Relaxed structures from a DFT study of an O vacancy holding one H in amorphous In-Zn oxide (In:Zn = 5:1)

They can include metastable forms and reference structures, such as a clean host or a free molecule. Learned potentials proposed many of the starting structures, and made any amorphous part.

A periodic cell (HIn60O101Zn12, charge +1), relaxed in r2SCAN:
174
Lattice="13.2354 0 0 0 13.2354 0 0 0 13.2354" pbc="T T T"
O 10.916 2.981 0.048
O 3.416 4.272 0.22
In 6.61 6.155 0.314
Zn 13.192 6.364 0.37
O 0.657 11.634 0.406
In 7.624 13.108 0.485
O 8.32 1.867 0.591
O 5.569 13.222 0.596
O 4.656 7.088 0.787
O 8.998 8.553 0.797
In 12.805 3.012 0.866
O 11.18 10.53 0.871
O 6.552 4.033 1.069
O 1.655 6.348 1.23
O 11.152 6.262 1.162
O 0.184 0.982 1.279
In 11.089 8.482 1.252
In 4.229 9.209 1.321
O 3.465 1.902 1.456
O 1.956 9.385 1.541
O 3.878 11.33 1.481
In 12.053 12.389 1.474
Zn 4.809 3.378 1.558
O 6.322 9.531 1.855
Zn 2.402 4.716 1.951
In 1.849 11.471 2.116
O 7.864 12.161 2.349
O 10.588 0.219 2.419
In 4.501 0.293 2.428
In 7.754 2.9 2.409
O 0.963 3.569 2.37
O 6.912 6.596 2.424
In 8.043 8.348 2.579
O 11.518 3.595 2.724
In 1.412 7.694 2.763
In 1.654 1.607 2.866
O 4.106 4.677 2.904
O 12.454 8.176 2.927
In 10.486 5.471 2.962
In 4.92 6.529 3.047
O 3.561 8.072 3.211
O 13.199 11.754 3.223
O 2.574 13.023 3.202
O 5.815 2.22 3.272
O 8.711 4.482 3.401
In 6.474 11.058 3.426
In 10.771 1.876 3.729
O 9.47 7.259 3.727
O 8.638 1.62 3.847
In 9.459 12.304 3.776
O 10.425 10.436 3.949
O 13.026 1.686 4.052
In 12.505 9.985 4.135
O 5.381 12.746 4.21
In 13.053 3.868 4.285
O 1.028 5.815 4.298
O 7.699 9.515 4.274
O 2.879 2.287 4.447
Zn 4.374 3.43 4.427
In 7.862 5.976 4.589
O 1.148 8.787 4.588
O 5.016 10.056 4.64
In 6.87 0.955 4.752
O 11.48 5.402 4.848
O 5.883 6.619 4.999
In 3.135 9.15 5.024
In 12.884 13.091 5.049
In 12.723 7.077 5.091
O 10.791 0.109 5.175
In 9.572 9.066 5.311
O 7.881 12.337 5.261
In 6.268 8.6 5.711
O 10.957 2.869 5.758
O 3.783 4.736 5.784
O 11.63 8.683 5.766
O 13.065 11.123 5.899
Zn 4.916 11.525 5.975
O 8.237 7.676 6.12
Zn 2.271 1.977 6.179
Zn 10.15 4.537 6.213
O 1.208 0.394 6.338
O 6.34 2.291 6.296
O 0.761 3.509 6.284
In 1.846 5.34 6.275
O 8.143 4.904 6.388
O 4.085 8.046 6.535
O 3.127 10.671 6.548
In 10.17 1.26 6.848
In 4.766 6.056 7.011
O 0.265 6.564 6.974
O 6.546 10.061 7.081
O 9.791 10.293 7.218
In 1.536 11.827 7.165
In 7.933 11.622 7.286
In 11.949 10.036 7.381
O 5.545 12.526 7.513
In 5.23 1.295 7.713
O 12.023 0.903 7.804
In 7.221 3.592 7.823
O 10.306 5.699 7.844
O 3.312 1.97 7.894
In 12.919 2.738 7.906
In 8.347 6.624 7.881
O 8.892 0.088 7.959
Zn 3.645 9.268 7.981
O 9.229 2.843 8.163
O 2.794 5.713 8.171
O 6.181 7.124 8.192
O 5.272 4.454 8.496
In 12.122 6.413 8.488
O 13.188 11.303 8.526
O 11.509 8.532 8.853
Zn 6.661 9.152 8.865
O 2.76 12.258 8.982
O 6.604 1.882 9.21
In 3.279 3.832 9.168
Zn 4.746 11.776 9.187
O 1.252 2.75 9.347
O 12.125 4.179 9.266
O 7.893 5.113 9.329
O 2.249 9.024 9.303
O 8.363 8.065 9.447
In 9.644 9.748 9.367
O 4.905 9.847 9.398
O 7.781 10.847 9.379
In 9.939 4.319 9.603
In 11.881 12.949 9.564
In 8.695 1.333 9.653
In 2.12 6.956 9.825
In 2.314 0.913 9.859
In 5.964 5.917 9.995
In 1.358 10.926 10.098
O 0.069 6.677 10.178
O 10.6 11.434 10.173
O 10.733 1.27 10.307
O 0.538 13.078 10.502
O 3.803 2.296 10.606
O 4.245 6.993 10.613
O 2.317 4.994 10.833
Zn 7.403 11.983 10.849
O 5.439 12.629 10.836
Zn 5.624 1.38 10.871
In 0.394 4.082 10.889
O 10.523 6.026 10.898
In 12.125 8.256 10.956
O 8.996 3.098 11.104
In 3.939 9.062 11.1
O 13.089 10.076 11.245
In 8.877 7.242 11.426
O 10.164 8.977 11.435
O 8.176 0.421 11.515
O 2.693 10.711 11.735
O 5.928 5.015 11.837
O 2.289 7.92 12.021
O 2.753 0.331 12.129
O 7.003 7.762 12.115
H 5.99 2.204 12.218
In 10.489 11.05 12.227
In 10.06 1.407 12.315
O 0.877 2.457 12.293
In 7.379 3.49 12.37
In 3.364 6.135 12.54
In 0.605 0.242 12.553
In 3.003 2.4 12.639
O 5.129 9.952 12.623
O 8.236 11.276 12.589
In 4.224 12.029 12.627
O 12.759 4.78 12.662
O 11.404 12.997 12.704
In 10.579 4.955 12.778
O 8.544 5.458 12.815
In 1.07 9.569 12.872
O 12.654 8.116 13.05
In 7.198 9.574 13.125

A periodic cell (HIn60O101Zn12, charge +1), relaxed in HSE06:
174
Lattice="13.2354 0 0 0 13.2354 0 0 0 13.2354" pbc="T T T"
O 10.927 2.991 0.024
O 3.456 4.284 0.182
In 6.658 6.155 0.325
Zn 13.205 6.367 0.357
O 0.665 11.64 0.405
In 7.609 13.093 0.493
O 8.362 1.813 0.56
O 5.566 13.17 0.561
O 4.687 7.083 0.777
In 12.796 3.004 0.882
O 9.021 8.594 0.85
O 11.194 10.521 0.865
O 6.604 4.029 1.039
O 11.131 6.256 1.166
O 0.178 0.983 1.273
O 1.601 6.359 1.31
In 11.106 8.481 1.257
In 4.239 9.194 1.304
O 3.475 1.927 1.447
O 3.871 11.286 1.444
O 1.948 9.38 1.54
In 12.06 12.372 1.464
Zn 4.89 3.33 1.618
Zn 2.412 4.709 1.836
O 6.328 9.529 1.865
In 1.867 11.463 2.095
In 7.83 2.852 2.348
In 4.551 0.315 2.396
O 0.991 3.556 2.367
O 6.915 6.611 2.413
O 7.875 12.168 2.363
O 10.659 0.193 2.493
In 8.056 8.344 2.6
O 11.528 3.578 2.738
In 1.4 7.72 2.788
In 1.665 1.6 2.853
O 4.13 4.702 2.858
In 10.463 5.446 2.949
O 5.954 1.993 3.005
In 4.937 6.561 3.036
O 12.438 8.185 2.954
O 2.613 13.037 3.117
O 3.571 8.081 3.2
O 13.226 11.731 3.219
O 8.68 4.482 3.355
In 6.491 11.051 3.428
O 9.453 7.23 3.738
In 10.801 1.866 3.774
In 9.477 12.303 3.794
O 8.687 1.637 3.852
O 10.431 10.442 3.983
O 13.061 1.695 4.066
In 12.505 9.982 4.151
O 5.387 12.727 4.201
In 13.058 3.873 4.284
O 7.709 9.515 4.277
O 0.941 5.792 4.375
O 2.897 2.208 4.48
Zn 3.951 3.696 4.463
In 7.86 5.964 4.583
O 1.173 8.795 4.588
O 5.03 10.054 4.648
In 6.89 0.954 4.683
O 11.43 5.375 4.837
O 5.895 6.636 4.985
In 3.155 9.152 5.018
In 12.892 13.065 5.006
In 12.634 7.057 5.087
O 10.822 0.101 5.21
In 9.566 9.078 5.332
O 7.902 12.357 5.259
In 6.283 8.612 5.714
O 10.969 2.846 5.797
O 3.624 4.991 5.773
O 11.616 8.69 5.772
O 13.045 11.113 5.906
Zn 4.864 11.588 5.91
O 8.247 7.676 6.125
Zn 2.209 1.955 6.213
Zn 10.148 4.518 6.225
O 1.195 0.347 6.303
O 6.382 2.258 6.26
O 0.748 3.512 6.332
O 8.148 4.9 6.373
In 1.706 5.407 6.387
O 4.105 8.091 6.543
O 3.102 10.687 6.529
In 10.204 1.234 6.882
O 0.138 6.604 7.008
In 4.717 6.122 7.05
O 6.609 10.054 7.081
O 9.803 10.298 7.232
In 1.508 11.811 7.167
In 7.953 11.624 7.274
In 11.944 10.034 7.39
O 5.492 12.537 7.485
In 5.228 1.305 7.654
In 7.225 3.576 7.781
O 12.033 0.913 7.879
O 3.33 2.009 7.873
O 10.291 5.679 7.873
In 8.342 6.616 7.872
O 8.899 0.081 7.966
In 12.905 2.747 7.952
Zn 3.635 9.304 7.98
O 9.223 2.829 8.169
O 2.749 5.74 8.218
O 6.188 7.121 8.19
O 5.24 4.469 8.447
O 13.196 11.283 8.536
In 12.064 6.428 8.567
O 11.49 8.556 8.876
Zn 6.674 9.165 8.857
O 2.73 12.28 8.983
O 6.584 1.887 9.163
In 3.265 3.831 9.165
Zn 4.73 11.788 9.161
O 12.132 4.174 9.311
O 7.867 5.088 9.291
O 2.264 9.023 9.321
O 1.256 2.733 9.364
O 8.379 8.05 9.441
In 9.642 9.754 9.378
O 4.91 9.858 9.389
O 7.8 10.847 9.382
In 8.675 1.326 9.649
In 9.916 4.297 9.603
In 11.875 12.947 9.622
In 2.309 0.911 9.892
In 2.098 6.972 9.876
In 5.968 5.889 9.954
In 1.376 10.929 10.099
O 0.049 6.735 10.204
O 10.638 11.399 10.211
O 10.7 1.25 10.329
O 0.531 13.081 10.541
O 3.794 2.299 10.605
O 4.276 6.995 10.575
Zn 5.623 1.366 10.832
O 2.316 4.993 10.825
Zn 7.373 11.973 10.848
O 5.417 12.619 10.818
In 0.414 4.057 10.92
O 10.501 5.99 10.88
In 12.127 8.32 10.97
O 8.964 3.092 11.091
In 3.959 9.061 11.083
O 13.156 10.068 11.258
In 8.889 7.237 11.402
O 10.159 8.97 11.449
O 8.145 0.411 11.485
O 2.712 10.698 11.727
O 5.919 5.061 11.826
O 2.352 7.886 12.031
O 2.773 0.334 12.131
H 6.004 2.22 12.189
O 7.058 7.765 12.159
In 10.037 1.41 12.32
O 0.909 2.458 12.316
In 7.363 3.512 12.337
In 10.431 11.062 12.262
In 3.519 6.107 12.458
In 0.655 0.243 12.58
In 3.03 2.405 12.646
O 5.147 9.924 12.611
O 8.215 11.273 12.604
In 4.229 12.001 12.614
O 12.77 4.771 12.671
O 11.326 12.987 12.742
In 10.593 4.962 12.771
O 8.558 5.454 12.784
In 1.11 9.544 12.871
O 12.661 8.122 13.054
In 7.207 9.567 13.155

A periodic cell (In60O102Zn12), relaxed in r2SCAN:
174
Lattice="13.2354 0 0 0 13.2354 0 0 0 13.2354" pbc="T T T"
O 10.934 2.998 0.085
O 3.383 4.299 0.117
In 6.74 6.229 0.349
Zn 0.029 6.341 0.261
O 0.712 11.643 0.413
O 8.308 1.882 0.649
In 7.58 13.147 0.573
In 12.893 3.038 0.739
O 4.72 6.989 0.764
O 9.01 8.548 0.799
O 11.245 10.462 0.861
O 6.638 4.16 1.103
O 11.187 6.223 1.137
O 5.572 12.902 1.085
O 0.146 1.004 1.22
In 11.112 8.425 1.248
In 4.155 8.979 1.239
Zn 4.85 3.512 1.35
O 1.608 6.335 1.268
In 12.086 12.345 1.421
O 3.471 2.06 1.5
O 1.873 9.312 1.543
O 3.957 11.003 1.707
Zn 2.424 4.7 1.83
O 6.311 9.433 1.776
In 1.898 11.382 2.137
O 0.954 3.591 2.344
O 10.564 0.078 2.405
In 7.789 2.978 2.43
O 7.83 12.116 2.409
O 6.97 6.691 2.468
In 8.082 8.497 2.616
In 4.47 0.73 2.776
In 1.626 1.617 2.766
O 11.498 3.578 2.754
O 4.124 4.683 2.825
In 1.375 7.632 2.815
In 10.497 5.493 2.945
In 5.968 11.228 2.885
O 12.427 8.137 2.978
In 4.976 6.503 3.065
O 2.578 13.037 3.065
O 3.554 7.991 3.198
O 0.002 11.745 3.207
O 5.918 2.313 3.377
O 8.723 4.553 3.411
In 10.827 1.774 3.571
O 9.526 7.32 3.711
O 8.723 1.724 3.844
In 9.395 12.231 3.816
O 13.057 1.677 4.01
O 10.491 10.469 3.984
In 12.545 9.976 4.137
O 3.119 2.093 4.314
In 13.04 3.879 4.25
O 0.979 5.862 4.298
O 7.764 9.676 4.27
O 5.444 12.83 4.309
Zn 4.393 3.511 4.379
O 5.029 10.13 4.519
In 7.916 6.061 4.588
O 1.186 8.843 4.576
In 6.992 1.013 4.812
O 11.442 5.375 4.849
In 3.185 9.204 4.949
O 5.925 6.679 5.006
In 12.913 13.08 5.014
O 10.842 0.215 5.141
In 12.646 7.063 5.124
In 9.59 9.124 5.325
O 8.112 12.608 5.479
In 6.329 8.732 5.575
O 3.805 4.808 5.702
O 11.644 8.709 5.803
O 13.068 11.136 5.898
Zn 5.039 11.554 5.949
Zn 2.302 1.963 6.018
O 11.222 2.938 6.149
O 0.879 3.492 6.136
O 8.253 7.724 6.106
In 1.854 5.375 6.226
O 1.248 0.382 6.288
Zn 10.175 4.543 6.26
O 6.398 2.312 6.352
O 8.185 4.926 6.374
O 4.129 8.115 6.478
O 3.19 10.716 6.5
In 10.218 1.201 6.905
In 4.801 6.133 6.948
O 0.213 6.492 6.98
O 6.557 10.131 7.033
In 1.556 11.801 7.122
O 9.814 10.337 7.24
In 11.968 10.071 7.41
In 7.95 11.684 7.364
O 5.588 12.55 7.571
In 5.246 1.316 7.733
O 3.324 2.011 7.724
In 12.796 2.828 7.711
In 7.238 3.623 7.828
O 12.072 0.872 7.894
O 10.301 5.729 7.871
In 8.367 6.652 7.857
Zn 3.669 9.313 7.931
O 9.018 0.054 8.134
O 2.831 5.773 8.077
O 9.203 2.835 8.199
O 6.216 7.155 8.172
O 5.29 4.495 8.446
In 12.116 6.399 8.549
O 0.009 11.31 8.531
Zn 6.668 9.163 8.805
O 11.515 8.55 8.862
O 2.771 12.282 8.937
In 3.293 3.845 9.041
O 1.203 2.827 9.128
Zn 4.755 11.802 9.228
O 6.58 1.891 9.268
O 12.117 4.194 9.262
O 7.905 5.143 9.329
O 2.288 9.055 9.289
O 8.39 8.09 9.414
In 9.661 9.78 9.375
O 4.924 9.869 9.357
O 7.783 10.848 9.41
In 2.181 0.987 9.536
In 9.937 4.303 9.622
In 8.665 1.37 9.729
In 11.867 13.012 9.673
In 2.148 6.972 9.759
In 6 5.948 9.959
In 1.397 10.972 10.107
O 0.116 6.738 10.18
O 10.644 11.432 10.219
O 10.709 1.34 10.404
O 3.695 2.169 10.388
O 4.27 7.037 10.478
O 0.599 13.125 10.534
O 2.373 4.985 10.695
In 0.469 4.016 10.817
Zn 5.544 1.255 10.862
O 10.556 6.024 10.865
In 12.136 8.305 10.941
Zn 7.401 11.979 10.893
O 5.445 12.515 10.94
In 3.942 9.1 11.05
O 8.901 3.132 11.163
O 13.148 10.081 11.239
In 8.9 7.242 11.371
O 10.158 8.988 11.433
O 8.101 0.445 11.587
O 2.704 10.72 11.764
O 5.857 5.131 11.852
O 7.013 7.771 12.047
O 2.422 7.897 12.068
O 1.046 2.45 12.239
In 10.415 11.041 12.279
O 2.942 0.27 12.414
In 10.008 1.42 12.402
In 7.215 3.454 12.377
In 3.602 6.071 12.356
O 5.538 2.207 12.506
In 3.319 2.346 12.545
In 0.86 0.26 12.59
O 12.789 4.752 12.567
O 5.122 9.917 12.618
O 8.206 11.288 12.64
In 10.585 4.951 12.747
O 11.253 12.958 12.749
O 8.577 5.53 12.76
In 4.286 11.956 12.811
In 1.096 9.534 12.858
O 12.664 8.085 13.011
In 7.202 9.546 13.088

A periodic cell (HIn60O101Zn12, charge -1), relaxed in r2SCAN:
174
Lattice="13.2354 0 0 0 13.2354 0 0 0 13.2354" pbc="T T T"
H 5.871 12.802 0.14
O 3.397 4.25 0.21
O 10.842 2.865 0.283
In 6.719 6.119 0.309
Zn 13.115 6.248 0.359
O 0.728 11.679 0.367
O 8.2 1.668 0.666
In 12.823 3.031 0.795
O 4.795 6.961 0.82
O 9.043 8.589 0.756
O 11.299 10.455 0.79
In 7.497 12.966 0.925
O 6.582 3.984 0.964
O 11.18 6.196 1.124
In 4.13 9.072 1.057
O 0.172 0.989 1.234
In 11.134 8.425 1.223
O 1.536 6.336 1.267
O 3.853 11.199 1.302
In 12.1 12.31 1.396
O 3.576 1.839 1.497
Zn 4.808 3.432 1.577
O 1.758 9.445 1.679
O 6.255 9.427 1.775
Zn 2.383 4.756 1.91
In 1.926 11.502 2.086
O 8.239 11.533 2.217
O 10.57 0.057 2.328
O 0.948 3.579 2.333
In 7.763 2.951 2.384
O 6.994 6.556 2.475
In 8.065 8.366 2.522
In 1.601 1.621 2.759
O 11.522 3.604 2.8
In 1.388 7.683 2.785
O 6.147 13.068 2.843
O 4.072 4.767 2.87
In 10.504 5.501 2.947
In 4.974 6.591 3.005
O 12.434 8.138 2.968
O 3.578 8.12 3.153
O 13.204 11.744 3.186
In 4.336 0.75 3.303
In 6.473 11.02 3.275
O 2.474 13.016 3.308
In 10.81 1.768 3.438
O 5.852 2.532 3.428
O 8.748 4.486 3.396
O 8.705 1.609 3.732
O 9.504 7.293 3.698
In 9.491 12.205 3.792
O 13.02 1.676 3.984
O 10.51 10.417 4.037
In 12.575 9.959 4.132
O 7.687 9.479 4.24
O 3.031 2.255 4.296
In 13.006 3.843 4.349
O 1.009 5.8 4.311
Zn 4.472 3.598 4.429
In 7.899 5.991 4.586
O 1.185 8.759 4.641
In 6.954 0.963 4.71
O 5.04 10.284 4.65
O 11.458 5.429 4.858
O 5.905 6.647 4.998
In 3.192 9.231 4.952
In 12.931 13.077 4.968
O 10.826 0.244 5.076
In 12.736 7.065 5.145
O 7.842 12.295 5.181
In 9.598 9.037 5.311
O 4.958 0.257 5.357
In 6.295 8.648 5.67
O 3.839 4.756 5.784
O 11.665 8.671 5.81
O 13.071 11.149 5.878
Zn 2.396 1.95 6.086
O 8.266 7.664 6.11
Zn 4.909 11.649 6.093
O 1.27 0.403 6.228
O 11.348 3.04 6.158
O 0.938 3.458 6.192
In 1.886 5.337 6.219
O 6.622 2.369 6.268
Zn 10.225 4.606 6.281
O 8.236 4.933 6.394
O 4.133 8.098 6.473
O 3.133 10.679 6.551
In 10.316 1.325 6.823
In 4.834 6.102 6.981
O 0.277 6.485 7.021
O 6.668 9.995 7.097
In 1.546 11.866 7.136
O 9.819 10.301 7.216
In 7.911 11.652 7.291
In 5.315 1.2 7.37
In 11.964 10.057 7.386
O 5.774 12.441 7.703
O 9.041 0.068 7.83
O 12.121 0.881 7.832
O 3.431 1.963 7.804
In 12.912 2.812 7.788
In 7.26 3.605 7.838
O 10.328 5.746 7.911
In 8.383 6.653 7.899
Zn 3.68 9.294 7.951
O 2.858 5.69 8.075
O 9.283 2.857 8.213
O 6.216 7.152 8.204
O 5.316 4.515 8.487
O 0.01 11.29 8.502
In 12.142 6.418 8.569
O 11.556 8.55 8.876
Zn 6.727 9.194 8.898
O 2.793 12.278 8.937
O 6.623 1.841 9.043
In 3.366 3.791 9.082
O 1.302 2.771 9.245
Zn 4.79 11.81 9.246
O 12.183 4.209 9.265
O 7.914 5.123 9.345
O 2.307 8.984 9.327
O 4.939 9.867 9.344
O 8.408 8.104 9.447
In 9.672 9.801 9.366
O 7.829 10.915 9.423
In 8.711 1.255 9.514
In 2.167 6.892 9.639
In 11.884 13.034 9.612
In 9.969 4.324 9.655
In 2.359 0.939 9.774
In 6.01 5.971 9.995
In 1.377 10.938 10.068
O 0.172 6.719 10.21
O 10.683 11.458 10.173
O 10.715 1.371 10.326
O 4.183 7.036 10.503
O 0.581 13.109 10.469
O 3.822 2.299 10.581
Zn 5.697 1.461 10.75
In 0.466 4.065 10.842
O 2.38 5.009 10.771
O 10.579 6.077 10.89
Zn 7.368 12.052 10.923
O 5.426 12.707 10.857
In 12.138 8.258 10.978
In 3.982 9.097 11.043
O 13.202 10.014 11.248
O 8.18 0.541 11.363
O 9.124 3.371 11.413
O 10.197 9.038 11.426
In 8.934 7.311 11.471
O 2.716 10.744 11.653
O 5.752 5.122 11.85
O 6.984 7.789 12.042
O 2.8 0.331 12.144
In 7.056 3.143 12.236
In 10.422 11.084 12.241
In 9.959 1.402 12.34
O 0.947 2.458 12.268
In 3.651 6.059 12.421
In 0.649 0.26 12.513
O 5.234 10.025 12.474
In 3.087 2.362 12.648
O 12.667 4.684 12.575
O 2.819 8.161 12.603
O 8.261 11.326 12.569
In 4.22 12 12.579
In 10.442 4.785 12.717
O 11.399 13 12.664
O 8.649 5.763 12.924
In 1.117 9.57 12.918
O 12.725 8.055 13.03
In 7.224 9.597 13.085

A periodic cell (HIn60O101Zn12, charge -1), relaxed in HSE06:
174
Lattice="13.2354 0 0 0 13.2354 0 0 0 13.2354" pbc="T T T"
H 5.895 12.792 0.13
O 3.392 4.271 0.173
O 10.851 2.876 0.269
In 6.75 6.123 0.297
Zn 13.103 6.249 0.357
O 0.729 11.682 0.355
O 8.196 1.66 0.695
In 12.827 3.013 0.762
O 4.82 6.968 0.807
O 9.073 8.634 0.814
O 11.316 10.455 0.774
O 6.599 3.991 0.953
In 4.159 9.066 1.038
In 7.48 12.979 0.963
O 0.179 0.987 1.206
O 11.186 6.193 1.151
In 11.152 8.43 1.218
O 1.501 6.351 1.306
O 3.833 11.164 1.267
In 12.1 12.311 1.373
O 3.581 1.885 1.49
Zn 4.813 3.467 1.556
O 1.725 9.455 1.675
O 6.273 9.441 1.785
Zn 2.372 4.763 1.876
In 1.925 11.498 2.065
O 8.244 11.575 2.249
O 0.933 3.572 2.299
O 10.625 0.037 2.396
In 7.751 2.959 2.393
O 6.99 6.571 2.46
In 8.076 8.353 2.542
In 1.597 1.629 2.74
O 11.499 3.588 2.83
O 4.069 4.796 2.844
In 1.379 7.713 2.786
O 6.125 13.053 2.852
In 10.49 5.488 2.954
In 4.983 6.608 2.989
O 12.43 8.157 2.977
O 3.589 8.132 3.133
O 13.21 11.73 3.173
O 2.491 13.035 3.233
In 4.338 0.782 3.289
In 6.49 11.014 3.284
O 5.847 2.538 3.429
O 8.722 4.503 3.384
In 10.8 1.764 3.469
O 8.695 1.619 3.727
O 9.49 7.271 3.725
In 9.506 12.199 3.821
O 13.032 1.678 3.978
In 12.573 9.956 4.137
O 10.511 10.419 4.08
O 7.699 9.474 4.246
O 3.013 2.254 4.285
In 13.009 3.843 4.328
O 0.976 5.778 4.335
Zn 4.423 3.62 4.4
In 7.899 5.993 4.599
O 1.209 8.758 4.635
In 6.953 0.964 4.706
O 5.057 10.283 4.655
O 11.447 5.412 4.858
In 3.215 9.217 4.943
In 12.928 13.063 4.925
O 5.918 6.667 4.982
O 10.838 0.26 5.106
In 12.716 7.044 5.152
O 7.86 12.318 5.199
O 4.955 0.279 5.342
In 9.604 9.03 5.332
In 6.314 8.655 5.677
O 3.812 4.804 5.755
O 11.675 8.661 5.812
O 13.046 11.149 5.867
Zn 2.358 1.931 6.07
O 8.274 7.664 6.127
Zn 4.883 11.674 6.067
O 1.262 0.36 6.189
O 11.326 3.02 6.214
O 0.911 3.449 6.193
In 1.855 5.322 6.231
O 6.638 2.346 6.277
Zn 10.224 4.603 6.302
O 8.229 4.932 6.397
O 4.156 8.108 6.464
O 3.124 10.674 6.532
In 10.342 1.294 6.873
In 4.82 6.107 6.965
O 0.239 6.456 7.026
O 6.711 9.988 7.101
In 1.532 11.841 7.11
O 9.838 10.3 7.229
In 7.909 11.661 7.3
In 5.31 1.202 7.36
In 11.967 10.05 7.385
O 5.758 12.443 7.684
O 3.426 1.965 7.778
In 12.885 2.83 7.798
In 7.259 3.591 7.832
O 9.034 0.07 7.853
O 12.13 0.888 7.906
O 10.316 5.74 7.935
In 8.374 6.644 7.906
Zn 3.687 9.296 7.944
O 2.845 5.693 8.064
O 9.266 2.852 8.247
O 6.207 7.122 8.197
O 5.289 4.501 8.465
O 0.056 11.234 8.483
In 12.124 6.414 8.589
O 11.552 8.554 8.879
Zn 6.744 9.206 8.903
O 2.779 12.294 8.916
O 6.604 1.834 9.033
In 3.345 3.788 9.063
O 1.289 2.772 9.221
Zn 4.788 11.812 9.239
O 12.181 4.209 9.285
O 7.89 5.109 9.327
O 2.33 8.965 9.326
O 4.946 9.865 9.343
O 8.415 8.104 9.441
In 9.68 9.807 9.368
O 7.851 10.925 9.427
In 8.687 1.257 9.527
In 2.162 6.885 9.633
In 2.329 0.951 9.713
In 9.942 4.314 9.673
In 11.87 13.062 9.688
In 5.987 5.93 9.962
In 1.403 10.932 10.051
O 0.166 6.758 10.194
O 10.727 11.436 10.195
O 10.69 1.387 10.349
O 4.176 7.033 10.494
O 0.589 13.113 10.488
O 3.771 2.28 10.551
Zn 5.666 1.458 10.747
O 2.366 5.005 10.736
In 0.47 4.053 10.841
O 10.551 6.036 10.886
Zn 7.362 12.047 10.946
O 5.423 12.691 10.858
In 12.158 8.303 10.965
In 3.99 9.092 11.034
O 0.027 10.005 11.244
O 8.198 0.529 11.363
O 9.093 3.384 11.446
O 10.206 9.031 11.421
In 8.949 7.312 11.456
O 2.739 10.744 11.626
O 5.757 5.166 11.844
O 7.033 7.808 12.074
O 2.849 0.331 12.201
O 0.972 2.455 12.255
In 7.029 3.088 12.253
In 10.388 11.085 12.259
In 9.938 1.413 12.351
In 3.707 6.067 12.401
In 0.741 0.255 12.524
O 5.249 10.006 12.468
In 3.108 2.373 12.633
O 12.674 4.675 12.569
O 2.845 8.168 12.611
O 8.253 11.31 12.583
In 4.233 11.976 12.57
In 10.437 4.787 12.722
O 11.313 12.993 12.691
In 1.138 9.558 12.916
O 8.692 5.82 12.957
O 12.722 8.058 13.014
In 7.237 9.593 13.111
